Relaxed point defects in Sc2O3 (R-3c)

Each is one defect in a periodic cell, named by the atoms that it adds and removes. Nearby atoms may have rearranged, and its site needn't be the most stable one. Unless it was free, the lattice is the bulk crystal's, which may come from another functional.

Cd in place of one Sc atom (CdO48Sc31, charge +1, atomic moments summing to 1.8 μB), loosely relaxed in r2SCAN:
80
Lattice="-5.3327 -9.2364 0 -10.6653 0 0 -5.3327 -3.0788 -9.4811" pbc="T T T"
Sc -15.997 -9.238 -9.175
Sc -10.687 -9.209 -9.179
Sc -8.013 -4.653 -9.178
Sc -13.288 -4.616 -9.182
O -14.922 -10.779 -8.302
O -9.54 -10.692 -8.299
O -17.87 -9.394 -8.306
O -12.532 -9.406 -8.29
O -15.195 -7.537 -8.307
O -9.866 -7.533 -8.306
O -12.251 -6.165 -8.307
O -6.915 -6.154 -8.292
O -15.145 -4.874 -8.296
O -9.874 -4.781 -8.307
O -12.539 -2.917 -8.293
O -7.309 -2.918 -8.292
Sc -13.322 -7.694 -7.438
Sc -8.005 -7.693 -7.44
Sc -10.661 -3.09 -7.436
Cd -5.33 -3.081 -7.426
Sc -18.633 -10.759 -6.793
Sc -13.355 -10.757 -6.784
Sc -15.997 -6.195 -6.789
Sc -10.663 -6.16 -6.798
O -16.782 -10.934 -5.934
O -14.137 -9.068 -5.933
O -8.789 -9.076 -5.929
O -17.072 -7.712 -5.934
O -11.736 -7.695 -5.93
O -14.128 -6.323 -5.927
O -8.794 -6.318 -5.932
O -11.457 -4.462 -5.931
O -6.114 -4.505 -5.855
O -9.072 -3.076 -5.926
O -14.364 -3.045 -5.852
O -11.504 -10.92 -5.849
Sc -15.996 -9.238 -5.057
Sc -10.641 -9.201 -5.048
Sc -13.307 -4.659 -5.049
Sc -8.039 -4.618 -5.048
Sc -13.335 -7.712 -4.424
Sc -7.987 -7.697 -4.426
Sc -10.671 -3.073 -4.424
Sc -5.33 -3.078 -4.372
O -12.253 -9.243 -3.564
O -6.921 -9.235 -3.557
O -15.199 -7.861 -3.555
O -9.857 -7.855 -3.559
O -12.535 -6.009 -3.56
O -7.195 -5.991 -3.571
O -9.597 -4.616 -3.56
O -12.539 -3.241 -3.565
O -9.871 -1.382 -3.554
O -4.254 -4.627 -3.547
O -7.204 -3.24 -3.548
O -4.529 -1.375 -3.545
Sc -10.663 -6.16 -2.703
Sc -5.326 -6.165 -2.698
Sc -8.003 -1.543 -2.7
Sc -2.66 -1.534 -2.698
Sc -13.34 -4.624 -2.05
Sc -15.997 -9.237 -2.05
Sc -10.653 -9.244 -2.048
Sc -7.998 -4.613 -2.05
O -14.131 -9.399 -1.174
O -8.79 -9.398 -1.194
O -11.452 -7.539 -1.192
O -6.128 -7.544 -1.175
O -14.405 -6.162 -1.194
O -9.075 -6.15 -1.191
O -11.463 -4.785 -1.194
O -6.129 -4.778 -1.194
O -8.795 -2.918 -1.196
O -3.461 -2.923 -1.193
O -11.733 -1.533 -1.172
O -6.4 -1.542 -1.194
Sc -10.668 -3.088 -0.351
Sc -13.318 -7.698 -0.35
Sc -8.004 -7.688 -0.349
Sc -5.328 -3.081 -0.331

Cd in place of one Sc atom (CdO48Sc31, atomic moments summing to 0.9 μB), loosely relaxed in r2SCAN:
80
Lattice="-5.3327 -9.2364 0 -10.6653 0 0 -5.3327 -3.0788 -9.4811" pbc="T T T"
Sc -15.994 -9.235 -9.171
Sc -10.664 -9.227 -9.166
Sc -13.291 -4.613 -9.181
Sc -8.014 -4.643 -9.174
O -14.938 -10.767 -8.297
O -9.51 -10.647 -8.316
O -17.832 -9.378 -8.293
O -12.53 -9.403 -8.291
O -15.194 -7.536 -8.3
O -9.859 -7.524 -8.307
O -12.253 -6.168 -8.308
O -6.919 -6.152 -8.291
O -15.139 -4.891 -8.306
O -9.882 -4.777 -8.309
O -12.534 -2.92 -8.294
O -7.343 -2.922 -8.308
Cd -5.331 -3.073 -7.495
Sc -13.327 -7.697 -7.435
Sc -7.995 -7.703 -7.437
Sc -10.662 -3.08 -7.432
Sc -18.662 -10.77 -6.801
Sc -13.342 -10.776 -6.797
Sc -16.013 -6.157 -6.767
Sc -10.659 -6.159 -6.799
O -16.789 -10.936 -5.929
O -11.504 -10.912 -5.861
O -14.133 -9.075 -5.932
O -8.79 -9.075 -5.921
O -17.072 -7.707 -5.923
O -11.734 -7.694 -5.928
O -14.127 -6.322 -5.926
O -8.798 -6.323 -5.926
O -11.454 -4.464 -5.929
O -9.073 -3.078 -5.92
O -6.131 -4.534 -5.825
O -14.348 -3.054 -5.849
Sc -15.998 -9.241 -5.067
Sc -10.644 -9.212 -5.051
Sc -13.314 -4.639 -5.056
Sc -8.008 -4.626 -5.05
Sc -13.336 -7.704 -4.424
Sc -7.989 -7.698 -4.419
Sc -10.663 -3.077 -4.424
Sc -5.328 -3.1 -4.432
O -12.259 -9.237 -3.56
O -6.922 -9.241 -3.556
O -15.202 -7.859 -3.558
O -9.863 -7.856 -3.557
O -12.531 -6.008 -3.56
O -9.596 -4.616 -3.553
O -9.867 -1.381 -3.556
O -4.54 -1.381 -3.551
O -7.217 -6.013 -3.532
O -4.249 -4.626 -3.546
O -12.524 -3.243 -3.549
O -7.201 -3.241 -3.546
Sc -10.661 -6.159 -2.697
Sc -5.33 -6.157 -2.699
Sc -7.998 -1.548 -2.701
Sc -2.671 -1.539 -2.704
Sc -15.995 -9.236 -2.051
Sc -10.66 -9.241 -2.05
Sc -13.335 -4.621 -2.056
Sc -7.996 -4.618 -2.049
O -14.13 -9.394 -1.174
O -8.795 -9.399 -1.205
O -11.456 -7.538 -1.19
O -6.125 -7.549 -1.172
O -14.404 -6.152 -1.209
O -9.073 -6.153 -1.188
O -11.462 -4.782 -1.193
O -6.128 -4.778 -1.192
O -8.796 -2.917 -1.198
O -3.463 -2.922 -1.196
O -11.733 -1.533 -1.174
O -6.4 -1.543 -1.194
Sc -13.336 -7.677 -0.322
Sc -8.003 -7.698 -0.338
Sc -10.667 -3.088 -0.344
Sc -5.328 -3.086 -0.333

Cd in place of one Sc atom (CdO114Sc75, charge -1), relaxed in r2SCAN:
190
Lattice="0 0 -14.2216 7.999 10.7758 4.7405 13.3316 -1.5394 -4.7405" pbc="T T T"
O 14.497 0.158 -17.799
Sc 10.686 -0.012 -16.266
O 7.197 -0.157 -15.404
O 9.869 1.703 -15.409
O 15.208 1.703 -15.393
O 12.26 3.085 -15.402
O 15.199 4.458 -15.404
O 12.478 -0.106 -15.307
Sc 8.006 1.538 -14.55
Sc 13.335 1.547 -14.523
Sc 15.993 6.154 -14.543
Sc 10.664 3.08 -13.903
Sc 16.003 3.075 -13.899
Sc 18.651 7.686 -13.908
O 19.278 9.397 -13.059
O 3.46 0.159 -13.035
O 8.808 0.161 -13.038
O 14.119 0.161 -13.015
O 6.412 1.533 -13.041
O 11.735 1.569 -13.005
O 3.513 2.937 -13.028
O 8.796 2.921 -13.04
O 14.143 2.925 -13.017
O 11.466 4.777 -13.038
O 16.8 4.778 -13.038
O 14.4 6.152 -13.037
O 16.779 7.535 -13.042
Cd 0 0 -12.315
Sc 5.328 0.005 -12.17
Sc 10.68 -0.002 -12.176
Sc 8 4.617 -12.17
Sc 13.334 4.615 -12.168
Sc 16.008 9.244 -12.172
Sc 2.645 1.527 -11.526
Sc 8.005 1.535 -11.535
Sc 13.337 1.537 -11.52
Sc 5.335 6.154 -11.533
Sc 10.671 6.151 -11.534
Sc 16.001 6.161 -11.534
O 6.933 -0.003 -10.67
O 12.259 0.002 -10.654
O 4.539 1.377 -10.668
O 9.87 1.38 -10.663
O 15.206 1.379 -10.659
O 7.197 3.227 -10.673
O 12.539 3.241 -10.657
O 4.264 4.622 -10.664
O 9.596 4.611 -10.672
O 14.927 4.623 -10.664
O 7.2 5.987 -10.667
O 12.539 5.999 -10.667
O 17.861 5.996 -10.661
O 9.878 7.846 -10.69
O 15.203 7.855 -10.664
O 12.269 9.231 -10.678
O 17.585 9.24 -10.652
O 1.668 0.023 -10.566
Sc 5.327 3.073 -9.81
Sc 10.669 3.078 -9.803
Sc 15.996 3.081 -9.804
Sc 8.018 7.683 -9.795
Sc 13.337 7.695 -9.802
Sc 18.656 7.696 -9.783
Sc 0 0 -9.219
Sc 5.333 0 -9.162
Sc 10.662 0 -9.156
Sc 7.993 4.603 -9.162
Sc 13.329 4.621 -9.156
Sc 10.681 9.231 -9.167
Sc 15.998 9.243 -9.158
O 3.49 -0.172 -8.264
O 8.79 -0.159 -8.297
O 14.128 -0.16 -8.292
O 6.131 1.698 -8.3
O 11.463 1.696 -8.295
O 3.734 3.067 -8.297
O 9.072 3.069 -8.302
O 14.402 3.081 -8.3
O 6.121 4.456 -8.3
O 11.459 4.462 -8.295
O 16.793 4.463 -8.298
O 8.786 6.265 -8.288
O 14.135 6.315 -8.296
O 6.406 7.699 -8.294
O 11.748 7.684 -8.302
O 17.058 7.706 -8.277
O 8.885 8.918 -8.318
O 14.125 9.081 -8.297
O 19.464 9.069 -8.274
Sc 2.657 1.527 -7.435
Sc 7.997 1.539 -7.43
Sc 13.334 1.541 -7.431
Sc 5.34 6.159 -7.43
Sc 10.653 6.163 -7.431
Sc 15.999 6.161 -7.427
Sc 5.326 3.076 -6.794
Sc 10.661 3.078 -6.793
Sc 16 3.087 -6.794
Sc 7.998 7.721 -6.785
Sc 13.327 7.699 -6.793
Sc 18.663 7.703 -6.78
O 1.87 0.158 -5.914
O 7.194 0.16 -5.932
O 12.529 0.155 -5.915
O 4.259 1.538 -5.922
O 9.583 1.547 -5.926
O 14.929 1.553 -5.949
O 7.195 2.929 -5.932
O 12.534 2.932 -5.937
O 4.529 4.773 -5.93
O 9.869 4.772 -5.924
O 15.198 4.78 -5.927
O 6.922 6.156 -5.927
O 12.258 6.16 -5.923
O 17.586 6.161 -5.916
O 9.868 7.53 -5.912
O 15.195 7.537 -5.923
O 12.539 9.391 -5.921
O 17.865 9.401 -5.919
O 7.185 9.32 -5.825
Sc 0 0 -5.059
Sc 5.33 -0.003 -5.062
Sc 10.644 -0.01 -5.055
Sc 7.996 4.625 -5.069
Sc 13.33 4.624 -5.062
Sc 15.997 9.234 -5.064
Sc 10.67 9.229 -5.042
Sc 2.667 1.542 -4.416
Sc 7.989 1.551 -4.422
Sc 13.328 1.556 -4.426
Sc 5.332 6.156 -4.422
Sc 10.659 6.155 -4.418
Sc 15.996 6.154 -4.415
O 3.736 -0.001 -3.554
O 6.12 1.384 -3.561
O 11.463 1.378 -3.554
O 3.466 3.242 -3.557
O 8.797 3.247 -3.56
O 14.134 3.253 -3.561
O 6.403 4.617 -3.559
O 11.735 4.613 -3.557
O 17.069 4.614 -3.555
O 8.788 6.008 -3.556
O 14.126 6.005 -3.555
O 16.793 7.854 -3.56
O 14.402 9.233 -3.557
O 19.737 9.236 -3.552
O 9.031 0.034 -3.547
O 6.105 7.839 -3.524
O 11.46 7.84 -3.537
O 9.077 9.243 -3.534
Sc 5.333 3.08 -2.689
Sc 10.662 3.072 -2.689
Sc 15.999 3.065 -2.691
Sc 7.993 7.711 -2.695
Sc 13.328 7.696 -2.687
Sc 18.661 7.698 -2.691
Sc 5.334 0.004 -2.052
Sc 7.999 4.625 -2.054
Sc 13.332 4.613 -2.053
Sc 15.989 9.234 -2.053
Sc 0 0 -2.039
Sc 10.66 9.233 -2.039
O 1.869 -0.153 -1.175
O 4.547 1.702 -1.186
O 6.938 3.08 -1.192
O 4.54 4.465 -1.191
O 9.867 4.466 -1.189
O 7.201 6.318 -1.182
O 12.537 6.312 -1.183
O 17.857 6.31 -1.197
O 9.588 7.693 -1.178
O 14.924 7.693 -1.186
O 7.2 9.077 -1.173
O 12.535 9.071 -1.175
O 17.853 9.073 -1.209
Sc 2.668 1.563 -0.314
Sc 5.332 6.161 -0.322
Sc 10.667 6.157 -0.323
Sc 5.348 3.081 0.319
Sc 8 7.694 0.325
Sc 13.335 7.697 0.325
O 6.137 4.783 1.179
O 9.073 6.152 1.184
O 6.131 7.54 1.186
O 11.465 7.538 1.181
O 8.795 9.396 1.189
O 14.133 9.396 1.186
Sc 10.665 9.233 2.05
O 6.932 9.234 3.566
